Relaxed structures: amorphous SiO2/HfO2 with an oxide layer of 75% Gd and 25% La

Each slab has the added oxide between SiO2 below and HfO2 above. Learned potentials melted, quenched and relaxed it. DFT then relaxed only its middle, for up to 12 steps.

A slab (Gd6Hf24La2O108Si24), relaxed in r2SCAN:
164
Lattice="10.5 0 0 0 10.5 0 0 0 29" pbc="T T F"
O 3.771 7.743 5.198
O 9.585 5.311 5.302
O 9.465 2.635 5.425
O 9.933 0.17 5.476
O 1.26 6.575 5.475
O 5.697 9.625 5.479
O 1.648 9.165 5.576
O 7.476 1.032 5.839
Si 2.315 7.725 5.894
O 9.752 8.157 5.855
Si 10.224 6.617 6.04
O 6.062 6.858 5.969
Si 5.131 8.196 5.985
Si 9.016 1.282 6.193
O 4.958 1.707 6.175
Si 9.757 3.975 6.23
Si 0.182 9.459 6.192
Si 6.038 0.501 6.302
O 5.662 4.224 6.544
O 0.708 3.971 6.947
Si 4.71 3.021 7.114
O 3.136 3.356 7.141
Si 5.891 5.716 7.144
O 8.655 4.036 7.418
O 2.402 7.455 7.505
O 9.818 6.382 7.611
O 4.741 8.423 7.556
O 9.345 1.273 7.813
O 0.458 9.829 7.768
O 6.136 0.165 7.861
Si 1.774 3.389 8.012
O 4.539 5.926 8.035
O 7.151 5.95 8.132
Si 8.667 5.42 8.252
Si 3.788 7.325 8.312
O 1.317 1.88 8.443
Si 0.189 0.711 8.602
O 5.104 2.772 8.658
O 6.799 8.579 9.197
Si 6.29 10.105 9.34
O 2.463 4.006 9.383
O 9.26 5.003 9.692
Si 4.016 3.356 9.859
O 3.738 7.672 9.91
O 4.828 10.088 10.032
O 10.17 0.219 10.106
O 9.023 7.614 10.099
O 7.424 0.496 10.159
O 9.273 2.477 10.391
Si 7.459 7.701 10.377
O 2.177 9.586 10.605
O 7.129 3.822 10.67
O 4.657 4.599 10.676
Si 8.82 0.992 10.784
O 3.596 2.184 10.845
Si 8.726 3.948 10.798
O 6.63 6.368 10.776
Si 3.75 9.098 10.768
Gd 0.223 8.415 11.136
Si 6.115 4.919 11.348
O 7.189 8.687 11.68
Gd 2.516 0.84 12.018
O 9.351 4.375 12.204
O 8.914 0.812 12.398
O 4.015 9.46 12.357
La 1.199 4.726 12.503
O 1.141 7.008 12.451
O 6.244 4.748 12.913
O 8.984 7.252 12.924
O 1.268 2.323 13.067
Si 7.657 8.121 13.106
O 0.025 9.468 13.262
Si 9.286 10.433 13.725
O 6.504 7.23 13.778
O 3.491 1.515 14.016
O 7.866 9.535 13.954
La 8.091 4.959 14.285
Hf 0.149 7.423 14.304
Si 2.235 2.508 14.399
O 2.546 4.103 14.467
O 0.123 5.423 14.466
Gd 4.971 10.375 14.489
O 8.67 2.978 14.948
O 4.057 7.06 14.963
Si 5.639 7.117 15.157
O 9.479 0.417 15.263
O 9.149 7.664 15.54
O 1.558 7.278 15.701
O 1.427 2.185 15.772
O 5.916 8.581 15.82
O 3.292 9.998 15.823
O 6.281 0.605 16.055
O 6.239 5.914 16.072
Gd 1.487 4.948 16.339
Hf 9.619 2.212 16.404
Hf 3.134 8.152 16.39
Gd 7.997 9.292 16.4
O 10.006 4.217 16.992
Gd 2.495 0.771 17.573
O 8.01 2.001 17.728
O 4.303 2.159 17.715
O 4.365 7.323 17.793
Hf 5.989 0.957 17.957
O 0.471 1.618 17.978
O 0.653 6.511 18.021
O 7.897 7.26 17.975
Hf 6.069 6.131 18.122
O 2.216 9.009 18.164
Hf 9.341 5.678 18.311
O 2.217 3.952 18.512
O 7.501 4.725 18.479
O 7.134 9.875 18.479
O 4.488 10.218 18.709
O 9.79 9.255 18.847
O 4.913 4.882 19.043
Hf 3.981 3.242 19.342
Hf 0.807 8.015 19.3
Hf 0.729 2.875 19.466
Hf 7.982 3.01 19.492
Hf 4.176 8.427 19.472
Hf 8.082 8.535 19.537
O 9.722 4.276 19.647
O 6.095 2.119 19.795
O 6.019 7.443 19.858
O 2.488 1.827 19.965
O 9.511 6.99 20.011
O 9.487 1.813 20.075
O 2.588 7.307 20.06
O 0.786 3.105 21.602
O 4.292 3.104 21.595
O 7.79 3.105 21.598
O 0.791 8.356 21.612
O 4.293 8.357 21.612
O 7.795 8.359 21.613
O 0.79 0.578 21.799
O 4.291 0.577 21.798
O 7.791 0.578 21.806
O 0.792 5.83 21.799
O 4.292 5.83 21.795
O 7.792 5.832 21.8
Hf 2.541 1.694 22.082
Hf 6.041 1.693 22.084
Hf 9.54 1.696 22.087
Hf 2.542 6.947 22.093
Hf 6.042 6.948 22.092
Hf 9.542 6.948 22.094
Hf 0.791 4.358 23.186
Hf 4.291 4.357 23.18
Hf 7.789 4.357 23.184
Hf 0.791 9.612 23.194
Hf 4.29 9.611 23.195
Hf 7.791 9.61 23.198
O 2.541 0.261 23.616
O 6.038 0.258 23.619
O 9.542 0.26 23.62
O 2.542 3.066 23.551
O 6.04 3.063 23.553
O 9.537 3.065 23.559
O 2.543 5.506 23.613
O 6.039 5.504 23.613
O 9.541 5.505 23.614
O 2.541 8.318 23.566
O 6.043 8.315 23.568
O 9.544 8.317 23.569

A slab (Gd6Hf24La2O108Si24), relaxed in r2SCAN:
164
Lattice="10.5 0 0 0 10.5 0 0 0 29" pbc="T T F"
O 0.125 0.099 5.178
O 0.422 7.996 5.236
O 2.744 9.601 5.385
O 8.546 9.056 5.482
O 8.246 1.367 5.603
Si 1.164 9.407 5.644
O 8.871 6.288 5.746
O 7.656 3.997 5.787
Si 9.131 0.048 5.885
Si 9.46 7.758 5.966
O 4.395 0.877 6.335
O 6.388 6.367 6.322
O 4.925 8.612 6.4
Si 7.702 5.45 6.521
Si 7.792 2.586 6.592
Si 3.871 9.848 6.57
O 3.899 6.18 7.043
O 3.931 3.467 7.146
Si 5.206 7.167 7.083
O 6.352 2.299 7.246
O 1.158 9.436 7.256
Si 4.771 2.083 7.378
O 9.299 10.493 7.515
O 9.624 7.905 7.601
O 8.867 2.793 7.804
Si 3.706 4.853 7.978
O 7.91 5.144 8.127
Si 10.282 9.322 8.062
O 3.472 9.816 8.158
O 5.641 7.363 8.648
O 2.251 5.004 8.677
O 4.45 1.598 8.891
Si 8.786 3.986 8.914
O 4.669 5.109 9.3
Si 4.103 0.126 9.405
O 10.277 4.388 9.37
O 10.471 9.394 9.665
Si 1.346 4.247 9.805
Si 4.751 6.686 9.839
O 5.419 9.9 9.973
O 1.668 2.656 10.136
O 3.357 7.446 10.061
O 7.896 3.483 10.189
O 8.087 9.846 10.286
O 3.037 0.307 10.615
Si 6.677 10.18 10.947
Si 9.664 10.257 10.912
O 9.276 1.389 10.955
O 1.668 5.165 11.098
Si 1.899 1.439 11.24
Si 7.979 2.267 11.248
O 5.599 6.831 11.243
Gd 2.109 8.661 11.318
O 0.78 0.261 11.407
O 6.673 1.284 11.363
O 0.153 6.897 12.292
O 6.344 9.229 12.272
O 9.423 9.302 12.266
Si 5.309 7.908 12.426
Si 0.93 5.433 12.508
O 10.364 4.201 12.579
O 2.35 1.967 12.661
O 3.8 8.351 12.687
O 8.08 2.934 12.756
Si 10.238 8.243 13.197
O 1.204 8.84 13.492
Si 9.429 3.447 13.643
O 1.903 5.468 13.757
O 5.968 7.293 13.807
Gd 6.29 3.124 14.326
O 10.085 2.156 14.363
O 9.261 7.913 14.435
Gd 7.23 9.117 14.649
O 6.74 0.935 14.709
O 8.77 4.474 14.683
Gd 1.905 1.675 14.814
O 5.208 4.937 14.754
O 4.342 1.898 14.999
Si 5.618 6.438 15.204
O 4.975 9.673 15.175
La 2.758 8.579 15.3
Si 5.298 0.706 15.595
Gd 2.906 5.071 15.667
O 4.255 6.919 15.886
La 9.433 6.122 16.145
O 6.932 6.819 16.082
O 1.637 10.421 16.132
Gd 8.765 1.501 16.198
O 1.697 3.31 16.194
O 7.113 3.065 16.304
O 1.422 6.683 16.255
O 7.95 10.025 16.47
O 5.487 0.809 17.208
O 10.488 1.571 17.784
O 0.207 5.044 17.982
O 2.774 4.982 18.027
O 5.533 5.031 18.017
O 8.101 5.096 18.009
O 0.26 8.456 18.015
O 2.776 8.542 17.993
O 5.571 8.434 18.07
O 2.61 1.494 18.162
Hf 1.426 3.234 18.246
Hf 6.81 3.423 18.237
O 8.077 8.234 18.189
Hf 1.428 10.227 18.186
O 7.829 1.522 18.271
Hf 1.463 6.789 18.347
Hf 6.832 10.036 18.255
Hf 6.659 6.737 18.428
O 5.186 3.017 19.406
Hf 4.101 4.947 19.539
Hf 4.119 8.51 19.54
Hf 3.986 1.402 19.598
Hf 9.348 1.502 19.601
Hf 9.386 4.997 19.625
Hf 9.426 8.49 19.608
O 10.483 3.211 19.748
O 5.226 10.323 19.661
O 10.485 10.313 19.684
O 5.19 6.715 19.845
O 10.496 6.732 19.832
O 2.703 3.282 20.006
O 7.944 3.353 20.005
O 2.722 6.728 19.978
O 7.978 10.149 20.006
O 2.678 10.169 19.993
O 7.922 6.613 20.086
O 3.842 1.463 21.671
O 9.095 1.465 21.683
O 3.843 4.97 21.676
O 9.094 4.967 21.684
O 3.842 8.463 21.673
O 9.095 8.462 21.683
O 1.316 1.463 21.869
O 6.567 1.464 21.873
O 1.313 4.967 21.863
O 6.568 4.965 21.873
O 1.312 8.461 21.869
O 6.566 8.465 21.876
Hf 2.432 3.216 22.151
Hf 7.685 3.214 22.164
Hf 2.433 6.715 22.156
Hf 7.685 6.716 22.167
Hf 2.43 10.213 22.153
Hf 7.683 10.215 22.165
Hf 5.093 1.463 23.258
Hf 10.35 1.463 23.264
Hf 5.096 4.965 23.261
Hf 10.351 4.964 23.265
Hf 5.092 8.464 23.262
Hf 10.348 8.462 23.267
O 3.8 3.215 23.625
O 9.054 3.215 23.638
O 3.798 6.723 23.634
O 9.052 6.72 23.644
O 3.799 10.216 23.626
O 9.056 10.216 23.637
O 0.997 3.217 23.68
O 6.241 3.214 23.685
O 0.997 6.71 23.687
O 6.24 6.713 23.689
O 0.998 10.211 23.686
O 6.241 10.215 23.689

A slab (Gd6Hf24La2O108Si24), relaxed in r2SCAN:
164
Lattice="10.5 0 0 0 10.5 0 0 0 29" pbc="T T F"
O 7.008 1.477 5.075
O 7.602 4.289 5.108
O 7.91 9.407 5.16
O 3.692 1.853 5.275
O 8.846 6.849 5.333
O 3.615 4.779 5.375
O 2.352 7.379 5.451
O 5.194 10.15 5.479
O 0.074 8.82 5.683
Si 6.789 10.482 5.719
Si 7.038 2.917 5.845
O 2.514 9.981 5.777
Si 9.007 8.393 5.886
Si 3.836 0.393 6.029
Si 3.943 3.288 6.029
Si 7.943 5.652 5.98
Si 2.973 6.073 6.198
Si 1.629 8.667 6.171
O 6.534 6.389 6.292
O 5.534 3.272 6.385
O 1.665 5.462 6.949
O 8.116 2.613 7.011
O 4.109 6.675 7.204
O 2.869 3.189 7.259
O 8.678 5.124 7.344
O 6.96 10.434 7.34
O 8.649 8.45 7.484
O 3.984 0.674 7.634
O 0.127 3.354 7.563
Si 5.672 6.67 7.624
Si 1.584 4.051 7.727
O 1.655 8.47 7.797
Si 9.042 3.619 7.858
O 6.181 8.06 8.319
Si 7.398 9.168 8.26
O 5.913 5.393 8.592
Si 3.573 0.652 9.224
O 1.805 4.33 9.295
O 8.719 3.484 9.423
Si 1.642 8.758 9.368
O 2.309 10.209 9.539
O 8.025 9.507 9.698
O 2.983 2.042 9.863
O 0.136 8.888 9.902
O 4.825 0.112 10.089
O 2.568 7.625 10.102
Si 5.543 5.184 10.161
Si 2.829 3.578 10.286
O 4.279 4.215 10.305
O 8.872 5.825 10.685
Si 9.297 9.354 10.717
Si 8.38 4.279 10.81
O 5.072 6.622 10.78
O 6.745 4.479 10.978
Si 3.672 7.344 11.262
O 9.477 0.242 11.521
O 2.033 3.835 11.704
Si 4.968 10.138 11.665
O 9.113 8.156 11.809
O 0.584 6.231 11.9
O 4.095 8.748 11.914
O 9.097 3.505 12.004
Si 9.496 6.588 11.988
O 6.466 9.902 12.078
Gd 0.182 1.938 12.184
O 3.08 6.255 12.34
Si 1.756 5.307 12.5
O 4.258 0.812 12.553
O 1.699 0.816 13.194
O 8.877 6.056 13.373
La 7.787 0.442 13.578
Si 3.215 0.844 13.779
O 1.391 4.757 13.956
La 6.628 6.307 14.035
O 6.334 2.032 14.132
O 9.886 1.839 14.219
O 4.962 4.452 14.642
O 3.243 10.001 14.695
O 3.086 2.108 14.836
O 7.701 8.964 14.759
O 7.486 4.289 14.886
Gd 9.707 4.285 14.9
Si 6.144 3.346 15.015
Gd 1.083 1.078 15.567
Gd 2.881 4.283 15.582
O 3.393 6.669 15.887
O 10.324 5.935 16.148
Hf 3.17 8.619 16.114
O 6.582 6.738 16.172
O 0.741 3.135 16.402
O 5.157 9.139 16.462
O 5.863 2.93 16.56
Hf 7.202 8.627 16.562
O 1.249 9.377 16.558
Gd 4.931 6.28 17.648
O 9.01 8.153 17.694
O 7.125 10.326 17.779
O 1.458 1.067 17.948
O 3.642 4.229 17.867
O 9.508 0.956 18.039
O 9.07 4.226 17.992
Hf 10.117 6.163 18.003
O 3.53 8.334 18.105
O 4.272 1.032 18.302
Hf 0.165 9.688 18.273
Hf 0.127 2.751 18.359
Hf 5.229 2.9 18.375
O 6.109 7.841 18.544
Hf 5.254 9.725 18.572
O 1.008 4.851 18.703
O 6.171 4.777 18.847
O 0.832 7.624 18.809
O 6.827 2.409 19.445
Hf 8.001 0.776 19.529
Hf 2.675 1.009 19.614
Hf 7.93 4.228 19.631
Hf 2.654 4.387 19.687
Gd 7.871 8.063 19.687
Hf 2.51 8.085 19.775
O 1.461 9.857 19.792
O 1.5 2.672 19.863
O 8.947 6.055 19.96
O 3.54 6.236 20.011
O 9.265 2.654 20.115
O 3.996 2.808 20.142
O 9.322 9.741 20.079
O 6.572 9.956 20.113
O 3.903 9.691 20.2
O 8.034 0.936 21.804
O 2.785 0.953 21.804
O 2.785 4.447 21.797
O 8.035 4.437 21.798
O 8.035 7.94 21.802
O 2.784 7.955 21.801
O 0.064 0.946 22
O 5.314 0.944 21.997
O 0.064 4.444 22
O 5.314 4.444 21.994
O 0.062 7.949 22.001
O 5.314 7.947 21.995
Hf 4.199 2.695 22.283
Hf 9.45 2.693 22.285
Hf 4.202 6.196 22.279
Hf 9.452 6.193 22.285
Hf 4.197 9.696 22.286
Hf 9.448 9.696 22.288
Hf 1.535 0.949 23.391
Hf 6.783 0.939 23.388
Hf 1.54 4.447 23.386
Hf 6.787 4.439 23.384
Hf 1.537 7.95 23.388
Hf 6.785 7.94 23.387
O 0.389 2.699 23.816
O 2.832 2.702 23.759
O 5.638 2.692 23.811
O 8.079 2.688 23.756
O 0.394 6.198 23.811
O 2.835 6.199 23.752
O 5.641 6.193 23.808
O 8.084 6.184 23.757
O 0.387 9.701 23.817
O 2.83 9.7 23.761
O 5.637 9.692 23.814
O 8.079 9.685 23.762

A slab (Gd6Hf24La2O108Si24), relaxed in r2SCAN:
164
Lattice="10.5 0 0 0 10.5 0 0 0 29" pbc="T T F"
O 0.666 5.363 5.019
O 9.705 2.914 5.101
O 2.442 7.147 5.389
O 10.183 0.298 5.528
O 4.953 0.424 5.46
O 7.594 1.298 5.54
O 0.193 8.203 5.626
O 2.316 9.972 5.626
Si 10.303 4.247 5.835
Si 0.956 6.766 5.843
Si 9.18 1.547 5.878
O 4.221 5.457 5.868
O 5.508 2.968 5.995
Si 6.073 1.426 6.142
O 6.653 5.391 6.133
O 4.506 8.368 6.088
Si 0.749 9.684 6.091
Si 3.874 9.891 6.163
O 9.153 5.271 6.294
Si 3.725 6.947 6.325
Si 5.353 4.503 6.512
Si 7.882 5.614 7.138
O 0.578 3.699 7.156
O 0.909 6.389 7.442
O 9.308 1.839 7.476
O 6.154 0.969 7.708
O 0.769 9.697 7.725
O 3.804 10.355 7.727
O 7.91 7.113 7.789
O 3.369 6.848 7.921
O 5.13 4.514 8.133
Si 10.492 2.656 8.252
O 7.689 4.542 8.36
Gd 3.347 3.343 8.486
O 1.204 1.643 8.63
Si 2.011 6.292 8.628
Si 4.909 0.551 8.677
Si 0.752 0.092 9.095
O 2.219 4.884 9.342
O 9.873 3.585 9.387
Si 7.891 7.389 9.44
O 4.259 1.747 9.487
Si 8.242 3.729 9.642
O 1.438 7.341 9.747
O 5.655 9.975 9.667
O 9.833 0.402 9.813
O 6.282 7.338 9.767
O 9.055 6.327 9.928
O 3.794 8.295 9.868
O 7.891 2.178 9.958
O 1.771 9.954 10.158
Si 5.316 8.537 10.307
Si 2.318 8.456 10.476
O 8.283 8.62 10.479
Si 8.995 1.347 10.859
O 7.964 4.451 11.086
Si 9.043 5.635 11.412
O 10.117 2.246 11.655
O 10.39 4.913 11.947
O 5.242 8.506 11.941
O 8.125 0.592 11.956
O 2.527 8.161 12.063
Si 8.809 8.412 12.051
O 10.299 8.92 12.2
O 8.561 6.802 12.424
Si 10.469 3.446 12.7
Si 3.931 8.432 12.903
O 1.57 3.41 13.174
O 7.912 9.037 13.324
Si 8.144 0.186 13.537
O 3.597 9.81 13.643
O 4.051 7.161 13.929
O 9.586 3.423 14.023
Gd 0.957 9.547 13.98
Gd 2.391 5.539 14.08
O 9.588 0.448 14.208
O 3.831 2.547 14.171
O 1.001 7.03 14.252
O 7.009 0.903 14.393
Si 2.284 2.624 14.526
Gd 4.874 0.721 14.753
O 1.494 1.264 14.866
La 7.86 7.619 15.63
O 9.918 8.729 15.584
O 2.029 3.78 15.684
O 5.753 8.989 15.666
La 9.784 2.13 15.837
O 2.32 8.777 15.879
Hf 4.213 7.726 15.977
O 9.564 6.034 16.214
O 2.673 6.189 16.243
Hf 0.689 7.326 16.218
O 5.438 6.232 16.534
O 4.304 0.816 16.891
O 0.48 0.889 17.698
O 8.049 1.022 17.665
Hf 2.297 4.708 17.672
Gd 2.471 10.207 17.656
O 0.471 3.571 17.776
O 7.728 3.743 17.767
O 4.235 8.668 17.804
O 7.926 8.839 17.777
Gd 6.054 10.228 17.795
O 4.223 3.926 17.869
O 7.702 6.253 17.912
O 0.762 6.052 17.978
O 0.558 8.672 17.974
Hf 6.051 5.032 18.052
Hf 9.406 5.143 18.147
Hf 9.479 10.184 18.328
O 2.798 6.385 19.094
O 2.578 1.355 19.266
O 5.889 1.385 19.295
Hf 7.743 2.373 19.329
Hf 0.713 2.323 19.378
Hf 4.22 2.536 19.389
Hf 7.703 7.638 19.426
O 5.827 6.46 19.456
Hf 0.926 7.451 19.482
Hf 4.224 7.681 19.513
O 9.498 6.538 19.625
O 9.471 1.213 19.733
O 2.333 3.801 19.74
O 6.008 3.819 19.834
O 9.411 3.772 19.825
O 6.02 8.996 19.827
O 2.462 8.907 19.87
O 9.365 9.024 19.935
O 0.704 2.63 21.511
O 4.207 2.627 21.506
O 7.706 2.631 21.506
O 0.713 7.88 21.493
O 4.207 7.879 21.504
O 7.706 7.881 21.497
O 0.712 5.155 21.695
O 4.21 5.155 21.696
O 7.71 5.158 21.694
O 0.71 10.41 21.69
O 4.211 10.406 21.702
O 7.708 10.408 21.697
Hf 2.46 4.039 21.989
Hf 5.96 4.041 21.985
Hf 9.459 4.043 21.99
Hf 2.459 9.292 21.982
Hf 5.96 9.293 21.987
Hf 9.46 9.296 21.976
Hf 0.709 1.375 23.091
Hf 4.21 1.378 23.091
Hf 7.71 1.379 23.09
Hf 0.712 6.632 23.079
Hf 4.211 6.626 23.086
Hf 7.711 6.631 23.082
O 9.461 7.926 23.446
O 2.456 0.229 23.51
O 5.962 0.23 23.518
O 9.462 0.231 23.507
O 2.459 2.672 23.465
O 5.957 2.672 23.46
O 9.453 2.675 23.467
O 2.462 5.481 23.511
O 5.961 5.479 23.51
O 9.461 5.486 23.509
O 2.454 7.924 23.456
O 5.963 7.921 23.459

A slab (Gd6Hf24La2O108Si24), relaxed in r2SCAN:
164
Lattice="10.5 0 0 0 10.5 0 0 0 29" pbc="T T F"
O 9.567 7.525 5.094
O 6.724 8.22 5.072
O 1.742 6.793 5.549
O 4.538 7.1 5.593
Si 8.147 7.855 5.862
Si 5.357 8.448 6.011
Si 0.199 6.823 6.072
O 7.968 3.675 6.242
O 10.166 5.298 6.321
Si 3.17 6.574 6.322
O 4.016 9.436 6.353
O 6.979 1.038 6.534
O 5.403 3.307 6.522
O 3.407 5.007 6.573
O 8.493 9.266 6.644
O 7.877 6.436 6.706
Si 6.842 2.643 6.87
Si 8.683 5.002 6.928
O 6.141 8.973 7.368
Si 7.304 10.127 7.355
Si 4.506 4.257 7.489
O 0.11 7.643 7.474
O 3.148 7.397 7.726
Si 3.329 9.028 7.801
O 1.824 9.548 8.051
O 5.345 5.358 8.402
O 6.963 2.756 8.48
O 3.683 3.305 8.5
O 8.854 4.557 8.501
Si 0.592 8.653 8.637
O 7.638 0.006 8.882
O 9.391 1.949 9.127
O 4.172 9.455 9.117
O 10.077 9.801 9.121
O 0.873 3.649 9.304
Si 9.762 3.483 9.364
Si 9.012 0.411 9.614
Si 2.505 3.381 9.655
Si 5.758 6.232 9.68
O 6.413 7.739 9.653
O 0.983 7.783 9.939
Si 7.168 3.573 9.967
O 4.315 6.874 10.158
Si 4.951 8.436 10.196
O 2.662 1.939 10.348
O 6.758 5.119 10.316
O 8.759 3.618 10.692
O 2.732 4.581 10.717
O 6.23 2.659 10.894
O 8.694 0.395 11.21
Si 0.914 7.385 11.527
O 0.121 6 11.721
O 5.009 8.975 11.675
Si 2.801 1.573 11.933
Si 3.078 5.503 12.002
O 2.522 7.053 11.997
O 2.746 0.007 12.246
O 4.671 5.452 12.22
Si 5.779 2.426 12.426
O 4.175 2.245 12.537
O 0.525 8.583 12.491
O 1.472 2.21 12.641
Si 7.917 0.216 12.661
La 10.452 4.025 12.733
O 6.517 1.04 12.843
O 7.701 9.112 12.926
O 6.215 3.713 13.34
O 2.309 4.878 13.328
O 6.909 6.386 13.286
Gd 3.685 8.816 13.419
Si 5.695 5.267 13.47
La 0.667 0.05 13.582
O 8.935 0.888 13.718
Si 7.114 7.92 13.864
O 8.987 3.962 14.428
O 5.714 8.36 14.55
O 4.794 5.605 14.749
O 8.311 7.643 15.033
O 2.649 10.198 15.059
Hf 2.563 5.403 15.261
O 2.928 7.364 15.276
O 10.351 9.273 15.48
O 0.594 1.797 15.579
Hf 9 5.301 15.817
O 0.602 5.4 15.796
Gd 8.972 1.775 15.859
Si 8.895 8.88 16.004
O 7.815 10.084 16.115
Gd 2.632 1.777 16.155
O 3.446 3.9 16.155
O 7.156 5.58 16.401
Gd 5.191 7.089 16.401
Gd 1.731 8.865 16.669
O 8.95 3.693 17.1
O 9.001 8.415 17.563
O 3.453 8.09 17.751
O 2.662 0.252 17.926
O 2.529 5.689 17.946
O 9.075 0.835 17.966
O 6.005 8.543 18.031
O 2.37 2.915 18.106
O 5.808 3.343 18.052
O 9.281 5.878 18.079
O 5.854 0.552 18.205
Gd 0.625 4.506 18.173
Hf 7.383 4.646 18.292
O 5.565 5.875 18.282
Hf 7.627 9.869 18.336
Hf 4.01 4.263 18.437
Hf 4.323 9.693 18.633
O 0.883 8.095 18.869
Hf 9.627 7.255 19.451
Hf 2.249 1.611 19.648
Hf 5.95 1.976 19.645
O 7.773 3.016 19.579
Hf 2.544 7.02 19.553
Hf 9.412 1.727 19.716
O 0.449 2.936 19.658
Hf 6.055 7.219 19.74
O 7.829 8.315 19.77
O 4.108 2.874 19.875
O 7.488 5.72 20.048
O 0.607 0.461 20.13
O 7.6 0.476 20.113
O 3.938 5.567 20.117
O 0.671 5.86 20.053
O 4.246 8.242 20.064
O 4.034 0.438 20.162
O 5.867 1.629 21.749
O 9.361 1.635 21.75
O 2.364 6.877 21.744
O 5.859 6.88 21.747
O 9.36 6.882 21.744
O 2.356 1.628 21.752
O 2.362 4.348 21.941
O 5.86 4.35 21.937
O 9.361 4.355 21.945
O 2.359 9.6 21.942
O 5.86 9.602 21.946
O 9.36 9.605 21.941
Hf 0.61 0.22 22.233
Hf 4.11 0.214 22.232
Hf 7.61 0.22 22.234
Hf 0.612 5.466 22.227
Hf 4.111 5.466 22.228
Hf 7.61 5.468 22.227
Hf 2.36 2.881 23.335
Hf 5.861 2.882 23.331
Hf 9.36 2.882 23.336
Hf 2.359 8.128 23.33
Hf 5.859 8.129 23.333
Hf 9.359 8.132 23.329
O 0.608 1.587 23.71
O 4.112 1.585 23.702
O 7.614 1.587 23.71
O 0.612 6.836 23.699
O 4.11 6.833 23.703
O 7.609 6.837 23.701
O 0.611 4.029 23.759
O 4.111 4.027 23.758
O 7.608 4.03 23.756
O 0.608 9.277 23.758
O 4.107 9.276 23.761
O 7.61 9.278 23.759

A slab (Gd6Hf24La2O108Si24), relaxed in r2SCAN:
164
Lattice="10.5 0 0 0 10.5 0 0 0 30" pbc="T T F"
O 8.241 4.316 5.478
O 5.349 4.508 5.61
O 0.232 5.026 5.597
O 10.277 2.437 5.999
O 2.716 5.594 6.011
O 0.695 7.567 6.067
Si 9.689 3.949 6.183
O 0.072 10.287 6.246
Si 6.854 4.629 6.292
O 8.18 1.117 6.439
Si 1.188 6.043 6.415
O 2.595 9.152 6.426
Si 3.985 4.705 6.536
O 5.634 1.477 6.659
Si 0.996 9.025 6.734
Si 9.772 1.103 6.798
O 3.477 3.138 6.774
O 6.851 6.189 6.802
O 5.046 8.304 7.239
Si 7.044 1.832 7.354
O 6.988 3.467 7.444
Si 4.295 1.884 7.471
Si 3.743 9.258 7.575
Si 5.669 6.847 7.742
O 3.729 0.395 7.789
O 9.613 4.097 7.81
O 4.532 5.652 7.786
O 0.929 5.877 8.025
O 0.747 9.041 8.345
O 9.845 1.242 8.449
Si 10.188 5.199 8.849
O 7.288 1.22 8.85
O 4.702 2.615 8.856
O 8.362 9.132 8.916
O 3.22 8.6 8.969
O 8.946 6.193 9.133
Si 8.645 0.286 9.246
O 6.398 7.083 9.167
Si 8.027 7.558 9.569
Si 1.723 8.837 9.623
O 2.571 3.403 10.016
Si 4.181 3.298 10.228
O 0.21 4.559 10.198
O 4.806 4.722 10.515
O 1.19 7.536 10.457
O 0.508 1.962 10.704
O 1.972 9.999 10.727
O 9.116 0.292 10.81
Si 1.181 3.424 10.828
O 7.89 7.808 11.127
Gd 4.545 6.665 11.19
O 4.506 2.35 11.531
Si 9.96 1.356 11.747
O 4.187 8.974 11.877
Si 1.308 7.191 12.049
O 2.576 6.217 12.244
Si 2.746 9.628 12.155
O 8.965 2.458 12.399
O 1.279 3.678 12.374
O 7.067 0.661 12.577
La 6.692 8.997 12.666
O 10.475 6.564 12.757
O 1.674 8.558 12.838
O 5.733 6.785 12.91
Si 5.029 2.698 13.017
O 0.184 0.761 13.116
O 6.618 3.231 13.089
O 2.708 0.337 13.217
Si 7.676 1.959 13.26
O 4.306 4.054 13.659
Gd 2.204 4.682 13.89
O 8.774 8.446 13.931
Si 1.514 1.066 14.029
Si 9.472 6.992 13.989
O 4.909 1.569 14.133
Gd 6.249 5.33 14.389
O 8.445 5.858 14.547
O 2.052 2.473 14.567
O 8.027 1.673 14.834
O 10.389 7.125 15.388
O 1.119 0.332 15.537
Gd 4.063 2.591 15.809
La 9.704 9.385 15.914
O 6.107 3.626 16.032
O 2.85 4.676 16.057
O 6.074 6.588 16.267
Hf 7.776 2.461 16.635
O 8.895 3.996 16.577
Hf 9.192 5.935 16.712
O 3.302 0.886 16.924
Si 1.737 0.925 16.995
O 7.845 9.15 17.109
O 1.154 2.476 17.2
O 9.038 1.165 17.665
Hf 6.375 7.973 17.721
Hf 1.972 4.399 17.75
O 0.237 5.403 17.769
Gd 5.781 4.816 17.939
O 9.998 7.927 17.923
O 5.264 9.6 18.141
O 7.808 6.154 18.152
O 0.99 0.127 18.262
O 3.852 3.603 18.296
O 6.634 2.734 18.361
O 5.083 6.758 18.788
Hf 10.375 2.195 18.889
O 2.291 6.008 18.98
Hf 0.506 7.036 19.327
Gd 8.703 9.819 19.279
O 8.933 3.154 19.641
O 1.503 3.308 19.595
O 7.315 8.143 19.683
O 3.058 0.807 19.884
O 2.127 8.296 19.923
Hf 5.118 10.395 19.858
O 7.045 0.6 20.004
Hf 3.39 3.028 20.146
Hf 3.696 6.856 20.131
Hf 7.907 6.312 20.222
Hf 7.138 2.711 20.254
O 6.755 4.738 20.254
Hf 1.524 10.149 20.314
O 9.818 5.773 20.356
O 10.39 0.979 20.485
O 10.217 8.63 20.58
O 5.051 1.9 20.659
O 4.151 4.919 20.691
O 4.667 8.622 20.715
O 8.567 3.245 22.27
O 3.318 3.251 22.269
O 3.317 6.746 22.269
O 8.566 6.749 22.269
O 3.316 10.245 22.268
O 8.566 10.248 22.27
O 0.597 3.246 22.465
O 5.846 3.246 22.467
O 0.595 6.742 22.466
O 5.845 6.748 22.465
O 0.593 10.245 22.466
O 5.846 10.247 22.466
Hf 4.734 1.496 22.75
Hf 9.982 1.496 22.752
Hf 4.732 4.997 22.752
Hf 9.982 4.994 22.753
Hf 4.732 8.498 22.751
Hf 9.981 8.494 22.752
Hf 2.07 3.246 23.856
Hf 7.319 3.246 23.856
Hf 2.069 6.743 23.856
Hf 7.318 6.747 23.855
Hf 2.068 10.244 23.853
Hf 7.32 10.246 23.857
O 3.366 1.498 24.221
O 8.616 1.499 24.227
O 3.365 4.999 24.228
O 8.613 4.997 24.224
O 3.366 8.496 24.226
O 8.617 8.497 24.228
O 0.924 1.496 24.279
O 6.174 1.496 24.281
O 0.923 4.994 24.282
O 6.172 4.998 24.279
O 0.925 8.494 24.276
O 6.175 8.499 24.279
